Relaxed point defects in Si3As4 (P-43m)

Each is one defect in a periodic cell, named by the atoms that it adds and removes. Nearby atoms may have rearranged, and its site needn't be the most stable one. Unless it was free, the lattice is the bulk crystal's, which may come from another functional.

As in place of one Si atom (As65Si47, charge +1), relaxed in r2SCAN:
112
Lattice="10.6551 10.6551 0 10.6551 0 -10.6551 0 10.6551 -10.6551" pbc="T T T"
As 11.853 11.797 -20.181
As 14.736 14.762 -20.101
As 17.184 17.19 -20.112
As 20.091 20.088 -20.108
As 10.642 13.319 -18.629
Si 15.979 13.32 -18.641
Si 18.642 15.981 -18.642
Si 18.642 21.288 -18.629
As 11.836 9.462 -17.18
As 14.791 11.834 -17.174
As 17.15 14.81 -17.173
As 20.138 17.143 -17.165
As 14.825 17.154 -17.161
As 17.14 20.135 -17.17
As 9.485 11.736 -17.077
As 11.821 14.893 -17.091
Si 13.322 13.325 -15.983
Si 18.635 18.638 -16.019
As 11.86 6.535 -14.791
As 9.411 9.448 -14.788
As 14.77 9.444 -14.783
As 6.52 11.863 -14.781
As 11.868 11.874 -14.769
As 17.185 11.87 -14.789
As 9.432 14.769 -14.769
As 14.781 14.778 -14.781
As 20.094 14.775 -14.796
As 11.891 17.193 -14.787
As 17.183 17.194 -14.79
As 14.776 20.102 -14.789
Si 5.324 7.991 -13.314
Si 10.667 7.998 -13.32
Si 15.978 7.99 -13.308
Si 7.981 10.67 -13.304
Si 13.324 10.654 -13.305
Si 18.637 10.656 -13.318
Si 10.649 13.319 -13.298
Si 15.98 13.314 -13.31
Si 13.327 15.976 -13.303
Si 18.636 15.978 -13.326
As 11.831 4.146 -11.861
As 9.461 6.51 -11.853
As 20.135 11.83 -11.853
As 17.141 14.82 -11.85
As 11.847 20.123 -11.861
As 14.812 6.495 -11.835
As 6.493 9.484 -11.847
As 11.823 9.488 -11.842
As 17.153 9.482 -11.843
As 4.167 11.812 -11.841
As 9.483 11.823 -11.829
As 14.818 11.823 -11.833
As 6.49 14.808 -11.841
As 11.827 14.812 -11.838
As 9.486 17.144 -11.835
As 14.82 17.148 -11.838
Si 7.982 8.003 -10.674
Si 13.321 7.997 -10.681
Si 7.985 13.32 -10.677
Si 13.319 13.317 -10.678
Si 18.643 13.33 -10.706
Si 13.324 18.634 -10.677
As 9.444 4.195 -9.533
As 6.521 6.546 -9.469
As 11.863 6.554 -9.452
As 4.122 9.441 -9.468
As 9.437 9.456 -9.46
As 14.772 9.451 -9.458
As 6.528 11.867 -9.46
As 11.862 11.869 -9.458
As 9.438 14.773 -9.459
As 14.77 14.774 -9.46
As 11.863 17.187 -9.462
As 17.219 11.88 -9.447
Si 2.663 5.327 -7.985
Si 7.983 5.356 -7.992
Si 13.318 5.356 -7.974
Si 5.321 7.991 -7.981
Si 10.649 8.006 -7.986
Si 15.977 7.991 -7.99
Si 2.667 10.635 -7.99
Si 7.985 10.661 -7.984
Si 13.319 10.66 -7.986
Si 10.648 13.318 -7.986
Si 15.974 13.317 -7.986
Si 10.65 18.631 -7.987
As 6.519 4.143 -6.53
As 4.162 6.49 -6.512
As 9.474 6.515 -6.516
As 6.49 9.487 -6.52
As 11.828 9.489 -6.517
As 9.483 11.823 -6.512
As 14.814 11.822 -6.51
As 11.825 14.809 -6.521
Si 13.328 7.998 -5.362
Si 7.987 13.316 -5.357
Si 13.318 13.318 -5.356
Si 7.983 2.656 -5.327
Si 2.671 7.982 -5.347
Si 7.977 7.997 -5.348
As 4.115 4.117 -4.135
As 6.529 6.54 -4.13
As 9.438 9.45 -4.137
As 11.862 11.864 -4.14
Si 2.669 0.007 -2.67
Si 5.318 2.667 -2.655
Si 2.668 5.332 -2.662
Si 7.98 5.334 -2.65
Si 10.632 7.984 -2.666
Si 10.65 13.318 -2.673
Si 2.663 2.651 -0.048
Si 7.984 7.983 -0.027
